Relaxed structures: I4/m Ta4N5(100) on Fm-3m Au(100)

3 cells of Ta4N5(100) on 10 of Au(100), with [001] along [001]; the film is strained by +0.1% and −3.5% in the plane and +1.7% along its normal. The learned potential PET-MAD placed the film on the substrate, for up to three pairs of terminations. DFT then relaxed up to 6 Å on each side of the interface, with the rest of the substrate held and the rest of the film rigid, and the same atoms of each slab alone.

The interface (60 Au, 60 N and 48 Ta atoms), relaxed in r2SCAN+rVV10:
168
Lattice="2.9074 2.9074 0 -14.5368 14.5368 0 0 0 40.32" pbc="T T F"
Au -1.451 4.355 7.348
Au 1.456 4.355 7.348
Au -4.358 7.262 7.348
Au -1.451 7.262 7.348
Au -7.266 10.17 7.348
Au -4.358 10.17 7.348
Au -10.173 13.077 7.348
Au -7.266 13.077 7.348
Au -13.08 15.984 7.348
Au -10.173 15.984 7.348
Au 0.001 2.9 9.385
Au -2.906 5.807 9.385
Au 0.001 5.807 9.385
Au -5.814 8.715 9.385
Au -2.906 8.715 9.385
Au -8.721 11.622 9.385
Au -5.814 11.622 9.385
Au -11.629 14.529 9.385
Au -8.721 14.529 9.385
Au -11.629 17.437 9.385
Au -1.447 1.457 11.453
Au -4.354 4.364 11.453
Au -1.447 4.364 11.453
Au -7.262 7.271 11.453
Au -4.354 7.271 11.453
Au -10.169 10.179 11.453
Au -7.262 10.179 11.453
Au -13.076 13.086 11.453
Au -10.169 13.086 11.453
Au -13.076 15.993 11.453
Au -0.032 2.902 13.457
Au -5.815 5.849 13.512
Au -2.951 5.795 13.509
Au -0.047 5.801 13.511
Au -8.618 8.818 13.506
Au -5.765 8.773 13.543
Au -11.598 11.643 13.516
Au -8.679 11.691 13.52
Au -11.63 14.512 13.518
Au -11.639 17.427 13.489
Au 1.3 1.499 15.519
Au -1.447 4.227 15.529
Au 1.428 4.287 15.55
Au -1.573 7.212 15.51
Au -7.051 10.42 15.508
Au -10.221 15.926 15.483
Au -7.15 7.273 15.639
Au -4.361 7.318 15.628
Au -10.098 10.358 15.595
Au -10.068 13.122 15.669
Au -11.887 14.561 17.334
Au -8.325 9.082 17.414
Au -3.021 5.552 17.474
Au -0.029 5.63 17.482
Au 2.535 2.847 17.815
Au -5.699 7.971 18.034
Au -8.071 12.204 18.037
Au -2.899 8.158 18.22
Au -10.797 12.083 18.22
Au -0.241 2.794 18.263
Ta -2.22 4.208 19.891
N -0.812 5.701 19.867
Ta -7.235 9.157 19.91
N -5.72 10.533 19.886
Ta -12.004 13.919 19.922
N -10.549 15.379 19.877
N -8.617 10.522 20.493
N -13.405 15.356 20.516
N -3.656 5.638 20.594
Ta -5.152 7.072 20.628
Ta -11.954 16.8 20.598
Ta -2.224 7.084 20.682
Ta -7.117 11.956 20.658
Ta -10.052 11.983 20.882
Ta -0.319 2.297 20.971
N 1.141 3.749 21.312
N -3.724 8.565 21.301
N -8.6 13.437 21.341
N -6.491 8.414 21.829
Ta -0.361 5.252 21.914
Ta -5.252 10.08 21.927
Ta -10.111 14.949 21.925
N -1.72 3.702 21.979
N -11.42 13.35 21.966
N -1.75 6.628 22.622
N -6.635 11.453 22.597
N -11.468 16.331 22.578
N 0.12 1.844 23.235
N -4.728 6.675 23.245
N -9.569 11.51 23.236
Ta -3.148 8.003 23.331
Ta 1.735 3.135 23.355
Ta -7.992 12.841 23.361
N 0.213 4.66 23.972
N -4.637 9.484 24.002
N -9.496 14.344 23.983
Ta -1.285 3.248 24.12
Ta -6.139 8.076 24.093
Ta -10.979 12.922 24.119
Ta -1.288 6.152 24.545
Ta -6.129 10.979 24.529
Ta -10.991 15.845 24.532
N -2.755 4.711 24.801
N -7.608 9.55 24.799
N -12.447 14.394 24.802
Ta 0.56 1.394 25.345
Ta -4.285 6.24 25.345
Ta -9.131 11.085 25.345
N 2.156 2.706 25.467
N -2.69 7.552 25.467
N -7.535 12.397 25.467
N -0.792 2.741 26.09
N -5.638 7.586 26.09
N -10.483 12.432 26.09
N -0.846 5.697 26.724
N -5.691 10.543 26.724
N -10.537 15.388 26.724
Ta -2.145 4.086 26.839
Ta -6.99 8.932 26.839
Ta -11.836 13.777 26.839
N -3.681 5.633 27.386
N -8.526 10.478 27.386
N -13.372 15.324 27.386
Ta -2.263 7.116 27.62
Ta -7.109 11.962 27.62
Ta -11.954 16.807 27.62
Ta -0.302 2.252 28.092
Ta -5.148 7.098 28.092
Ta -9.993 11.944 28.092
N 1.1 3.759 28.152
N -3.745 8.604 28.152
N -8.591 13.45 28.152
Ta -0.368 5.219 28.8
Ta -5.214 10.065 28.8
Ta -10.059 14.91 28.8
N -1.721 3.666 28.925
N -6.566 8.512 28.925
N -11.412 13.357 28.925
N -1.755 6.602 29.57
N -6.6 11.447 29.57
N -11.446 16.293 29.57
Ta 1.685 3.168 30.248
Ta -3.161 8.014 30.248
Ta -8.007 12.859 30.248
N 0.1 1.845 30.315
N -4.745 6.691 30.315
N -9.591 11.537 30.315
N 0.176 4.677 30.882
N -4.669 9.522 30.882
N -9.515 14.368 30.882
Ta -1.297 3.242 31.445
Ta -1.296 6.148 31.402
Ta -6.143 8.088 31.445
Ta -6.141 10.994 31.402
Ta -10.988 12.933 31.445
Ta -10.987 15.839 31.402
N -2.702 4.651 31.97
N -7.547 9.497 31.97
N -12.393 14.342 31.97
Ta 0.657 1.288 32.208
Ta -4.189 6.134 32.208
Ta -9.034 10.98 32.208
N 2.225 2.629 32.334
N -2.621 7.475 32.334
N -7.466 12.32 32.334
N -0.61 2.558 33.004
N -5.455 7.403 33.004
N -10.301 12.249 33.004

The strained slab of I4/m Ta4N5(100) alone (60 N and 48 Ta atoms), relaxed in r2SCAN+rVV10:
108
Lattice="2.9074 2.9074 0 -14.5368 14.5368 0 0 0 26.88" pbc="T T F"
N -0.802 5.818 6.793
N -5.647 10.663 6.793
N -10.493 15.509 6.793
Ta -2.231 4.34 7.092
Ta -7.077 9.185 7.092
Ta -11.922 14.031 7.092
N -3.75 5.859 7.229
N -8.596 10.704 7.229
N -13.442 15.55 7.229
Ta -2.173 7.188 7.77
Ta -7.018 12.034 7.77
Ta -11.864 16.88 7.77
Ta -0.245 2.353 8.18
Ta -5.091 7.199 8.18
Ta -9.936 12.045 8.18
N 1.189 3.827 8.345
N -3.657 8.672 8.345
N -8.502 13.518 8.345
Ta -0.286 5.302 8.874
Ta -5.131 10.147 8.874
Ta -9.977 14.993 8.874
N -1.754 3.863 9.037
N -6.6 8.708 9.037
N -11.445 13.554 9.037
N -1.719 6.736 9.642
N -6.565 11.582 9.642
N -11.411 16.427 9.642
N 0.091 2.017 10.281
N -4.755 6.863 10.282
N -9.6 11.708 10.281
Ta 1.775 3.241 10.406
Ta -3.071 8.086 10.406
Ta -7.916 12.932 10.406
N 0.219 4.797 10.958
N -4.627 9.642 10.958
N -9.473 14.488 10.958
Ta -1.281 3.388 11.205
Ta -6.126 8.234 11.205
Ta -10.972 13.079 11.205
Ta -1.289 6.304 11.588
Ta -6.135 11.149 11.588
Ta -10.98 15.995 11.588
N -2.738 4.846 11.872
N -7.584 9.691 11.872
N -12.43 14.537 11.872
Ta 0.572 1.541 12.402
Ta -4.274 6.387 12.402
Ta -9.119 11.232 12.402
N 2.167 2.853 12.524
N -2.678 7.699 12.524
N -7.524 12.544 12.524
N -0.781 2.888 13.148
N -5.626 7.733 13.148
N -10.472 12.579 13.148
N -0.834 5.844 13.781
N -5.68 10.689 13.781
N -10.525 15.535 13.781
Ta -2.133 4.233 13.896
Ta -6.978 9.078 13.896
Ta -11.824 13.924 13.896
N -3.669 5.779 14.443
N -8.514 10.625 14.443
N -13.36 15.471 14.443
Ta -2.251 7.263 14.677
Ta -7.097 12.109 14.677
Ta -11.942 16.954 14.677
Ta -0.29 2.399 15.149
Ta -5.136 7.245 15.149
Ta -9.982 12.091 15.149
N 1.112 3.906 15.209
N -3.734 8.751 15.209
N -8.579 13.597 15.209
Ta -0.356 5.366 15.857
Ta -5.202 10.211 15.857
Ta -10.047 15.057 15.857
N -1.709 3.813 15.982
N -6.555 8.659 15.982
N -11.4 13.504 15.982
N -1.743 6.749 16.628
N -6.588 11.594 16.628
N -11.434 16.44 16.628
Ta 1.696 3.315 17.305
Ta -3.149 8.16 17.305
Ta -7.995 13.006 17.305
N 0.112 1.992 17.372
N -4.734 6.838 17.372
N -9.579 11.684 17.372
N 0.188 4.824 17.939
N -4.658 9.669 17.939
N -9.503 14.515 17.939
Ta -1.286 3.389 18.503
Ta -1.284 6.295 18.459
Ta -6.131 8.235 18.503
Ta -6.13 11.141 18.459
Ta -10.977 13.08 18.503
Ta -10.975 15.986 18.459
N -2.69 4.798 19.027
N -7.536 9.644 19.027
N -12.381 14.489 19.027
Ta 0.668 1.435 19.265
Ta -4.177 6.281 19.265
Ta -9.023 11.127 19.265
N 2.237 2.776 19.392
N -2.609 7.622 19.392
N -7.455 12.467 19.392
N -0.598 2.705 20.061
N -5.443 7.55 20.061
N -10.289 12.396 20.061

The interface (60 Au, 60 N and 48 Ta atoms), relaxed in r2SCAN+rVV10:
168
Lattice="2.9074 2.9074 0 -14.5368 14.5368 0 0 0 40.32" pbc="T T F"
Au -1.451 4.355 7.382
Au 1.456 4.355 7.382
Au -4.358 7.262 7.382
Au -1.451 7.262 7.382
Au -7.266 10.17 7.382
Au -4.358 10.17 7.382
Au -10.173 13.077 7.382
Au -7.266 13.077 7.382
Au -13.08 15.984 7.382
Au -10.173 15.984 7.382
Au 0.001 2.9 9.419
Au -2.906 5.807 9.419
Au 0.001 5.807 9.419
Au -5.814 8.715 9.419
Au -2.906 8.715 9.419
Au -8.721 11.622 9.419
Au -5.814 11.622 9.419
Au -11.629 14.529 9.419
Au -8.721 14.529 9.419
Au -11.629 17.437 9.419
Au -1.447 1.457 11.486
Au -4.354 4.364 11.486
Au -1.447 4.364 11.486
Au -7.262 7.271 11.486
Au -4.354 7.271 11.486
Au -10.169 10.179 11.486
Au -7.262 10.179 11.486
Au -13.076 13.086 11.486
Au -10.169 13.086 11.486
Au -13.076 15.993 11.486
Au -0.016 2.925 13.54
Au 2.889 2.892 13.525
Au -2.859 5.856 13.542
Au -5.802 8.733 13.547
Au -8.699 11.581 13.541
Au -5.821 11.617 13.536
Au -11.649 14.539 13.517
Au -8.72 14.515 13.504
Au -2.898 2.945 13.559
Au -5.751 5.862 13.56
Au -1.435 1.455 15.538
Au -4.223 7.329 15.541
Au -10.208 13.063 15.471
Au -1.437 4.456 15.607
Au -7.33 7.337 15.563
Au -7.26 13.018 15.565
Au -13.079 15.929 15.588
Au -10.206 15.943 15.571
Au -4.235 4.4 15.737
Au -7.248 10.155 15.707
Au -5.753 6.048 17.444
Au 0.011 2.921 17.51
Au -8.884 11.652 17.534
Au -14.43 14.518 17.621
Au -11.63 14.347 17.696
Au -8.833 14.497 17.66
Au -2.77 5.683 17.791
Au -8.575 8.796 17.781
Au -5.742 8.797 17.933
Au -2.681 2.835 17.96
N -2.43 6.851 19.666
N -7.061 11.842 19.662
N -11.992 16.738 19.665
Ta 1.098 3.572 19.814
Ta -3.768 8.315 19.826
Ta -8.475 13.183 19.902
N -0.268 2.038 20.448
N -5.149 6.803 20.457
N -9.93 11.739 20.454
N -9.915 14.597 20.822
N -0.269 4.862 20.861
N -5.056 9.721 20.865
Ta -1.671 3.38 21.187
Ta -6.492 8.225 21.168
Ta -11.327 13.107 21.178
Ta -1.74 6.333 21.298
Ta -6.518 11.192 21.317
Ta -11.394 16.071 21.274
N -3.167 4.86 21.791
N -7.97 9.735 21.786
N -12.823 14.587 21.784
N -7.887 12.559 22.338
Ta 0.207 1.554 22.437
N 1.806 2.858 22.373
Ta -4.669 6.37 22.443
N -3.063 7.674 22.376
Ta -9.485 11.249 22.455
N -1.203 2.928 23.072
N -6.038 7.779 23.068
N -10.881 12.639 23.066
N -1.224 5.856 23.735
N -6.057 10.717 23.728
N -10.902 15.561 23.732
Ta -2.583 4.308 23.838
Ta -7.407 9.16 23.832
Ta -12.267 14.018 23.834
N 0.811 0.935 24.526
N -4.043 5.77 24.529
N -8.872 10.623 24.526
Ta -7.488 12.146 24.55
Ta 2.203 2.452 24.555
Ta -2.652 7.286 24.56
Ta -0.679 2.42 25.017
Ta -5.528 7.264 25.018
Ta -10.367 12.11 25.011
N 0.749 3.896 25.283
N -4.097 8.742 25.283
N -8.942 13.587 25.283
Ta -0.781 5.436 25.82
Ta -5.627 10.281 25.82
Ta -10.472 15.127 25.82
N -2.093 3.84 25.942
N -6.939 8.686 25.942
N -11.784 13.532 25.942
N -2.134 6.782 26.566
N -6.979 11.628 26.566
N -11.825 16.474 26.566
N -0.249 1.986 27.199
N -5.095 6.831 27.199
N -9.94 11.677 27.199
Ta 1.36 3.282 27.314
Ta -3.486 8.128 27.314
Ta -8.332 12.973 27.314
N -0.174 4.821 27.847
N -5.02 9.667 27.847
N -9.865 14.512 27.847
Ta -1.681 3.419 28.089
Ta -6.526 8.264 28.089
Ta -11.372 13.11 28.089
Ta -1.63 6.279 28.522
Ta -6.475 11.125 28.522
Ta -11.321 15.97 28.522
N -3.166 4.908 28.722
N -8.011 9.754 28.722
N -12.857 14.6 28.722
Ta 0.171 1.568 29.325
Ta -4.675 6.413 29.325
Ta -9.52 11.259 29.325
N 1.776 2.871 29.385
N -3.069 7.717 29.385
N -7.915 12.562 29.385
N -1.225 2.958 30.042
N -6.071 7.804 30.042
N -10.917 12.649 30.042
N -1.19 5.837 30.697
N -6.036 10.683 30.697
N -10.881 15.528 30.697
Ta -2.619 4.357 30.79
Ta -7.465 9.203 30.79
Ta -12.31 14.048 30.79
Ta 2.102 2.541 31.398
Ta -2.743 7.387 31.398
Ta -7.589 12.232 31.398
N 0.746 0.992 31.519
N -4.099 5.838 31.519
N -8.945 10.684 31.519
Ta -0.747 2.486 31.901
Ta -5.593 7.331 31.901
Ta -10.438 12.177 31.901
N 0.781 3.867 32.36
N -4.064 8.713 32.36
N -8.91 13.558 32.36
Ta -0.67 5.312 32.615
Ta -5.515 10.158 32.615
Ta -10.361 15.003 32.615
N -2.114 3.853 32.894
N -6.96 8.699 32.894
N -11.805 13.544 32.894

The strained slab of I4/m Ta4N5(100) alone (60 N and 48 Ta atoms), relaxed in r2SCAN+rVV10:
108
Lattice="2.9074 2.9074 0 -14.5368 14.5368 0 0 0 26.88" pbc="T T F"
N -2.28 6.946 6.888
N -7.125 11.791 6.888
N -11.971 16.637 6.888
N -0.296 2.054 7.432
N -5.141 6.899 7.432
N -9.987 11.745 7.432
Ta 1.29 3.375 7.586
Ta -3.556 8.221 7.585
Ta -8.401 13.066 7.585
N -0.21 4.875 7.938
N -5.055 9.721 7.938
N -9.901 14.566 7.938
Ta -1.606 3.364 8.404
Ta -6.452 8.21 8.404
Ta -11.297 13.055 8.404
Ta -1.617 6.283 8.464
Ta -6.463 11.129 8.464
Ta -11.308 15.974 8.464
N -3.1 4.859 8.986
N -7.946 9.704 8.986
N -12.791 14.55 8.986
N 1.818 2.847 9.523
N -3.028 7.693 9.523
N -7.873 12.538 9.523
Ta 0.227 1.531 9.56
Ta -4.618 6.376 9.558
Ta -9.464 11.222 9.559
N -1.167 2.924 10.267
N -6.012 7.769 10.267
N -10.858 12.615 10.267
N -1.196 5.862 10.887
N -6.042 10.708 10.887
N -10.887 15.553 10.887
Ta -2.565 4.324 11.014
Ta -7.41 9.169 11.014
Ta -12.256 14.015 11.014
N 0.809 0.949 11.619
N -4.037 5.795 11.618
N -8.883 10.64 11.619
Ta 2.25 2.415 11.78
Ta -2.596 7.26 11.781
Ta -7.441 12.106 11.78
Ta -0.664 2.419 12.193
Ta -5.51 7.265 12.193
Ta -10.355 12.11 12.193
N 0.764 3.897 12.457
N -4.081 8.742 12.457
N -8.927 13.588 12.457
Ta -0.766 5.436 12.994
Ta -5.611 10.282 12.994
Ta -10.457 15.128 12.994
N -2.078 3.841 13.116
N -6.923 8.687 13.116
N -11.769 13.532 13.116
N -2.119 6.783 13.74
N -6.964 11.628 13.74
N -11.81 16.474 13.74
N -0.234 1.986 14.373
N -5.079 6.832 14.373
N -9.925 11.677 14.373
Ta 1.375 3.283 14.488
Ta -3.471 8.128 14.488
Ta -8.316 12.974 14.488
N -0.159 4.822 15.021
N -5.005 9.667 15.021
N -9.85 14.513 15.021
Ta -1.666 3.419 15.262
Ta -6.511 8.265 15.262
Ta -11.357 13.11 15.262
Ta -1.615 6.28 15.696
Ta -6.46 11.125 15.696
Ta -11.306 15.971 15.696
N -3.151 4.909 15.896
N -7.996 9.755 15.896
N -12.842 14.6 15.896
Ta 0.186 1.568 16.499
Ta -4.66 6.414 16.499
Ta -9.505 11.259 16.499
N 1.792 2.872 16.559
N -3.054 7.717 16.559
N -7.899 12.563 16.559
N -1.21 2.958 17.216
N -6.056 7.804 17.216
N -10.901 12.65 17.216
N -1.175 5.838 17.871
N -6.021 10.683 17.871
N -10.866 15.529 17.871
Ta -2.604 4.358 17.964
Ta -7.45 9.203 17.964
Ta -12.295 14.049 17.964
Ta 2.117 2.542 18.572
Ta -2.728 7.387 18.572
Ta -7.574 12.233 18.572
N 0.762 0.993 18.693
N -4.084 5.838 18.693
N -8.929 10.684 18.693
Ta -0.732 2.486 19.075
Ta -5.577 7.332 19.075
Ta -10.423 12.177 19.075
N 0.797 3.868 19.534
N -4.049 8.713 19.534
N -8.895 13.559 19.534
Ta -0.655 5.313 19.789
Ta -5.5 10.158 19.789
Ta -10.346 15.004 19.789
N -2.099 3.854 20.068
N -6.945 8.699 20.068
N -11.79 13.545 20.068
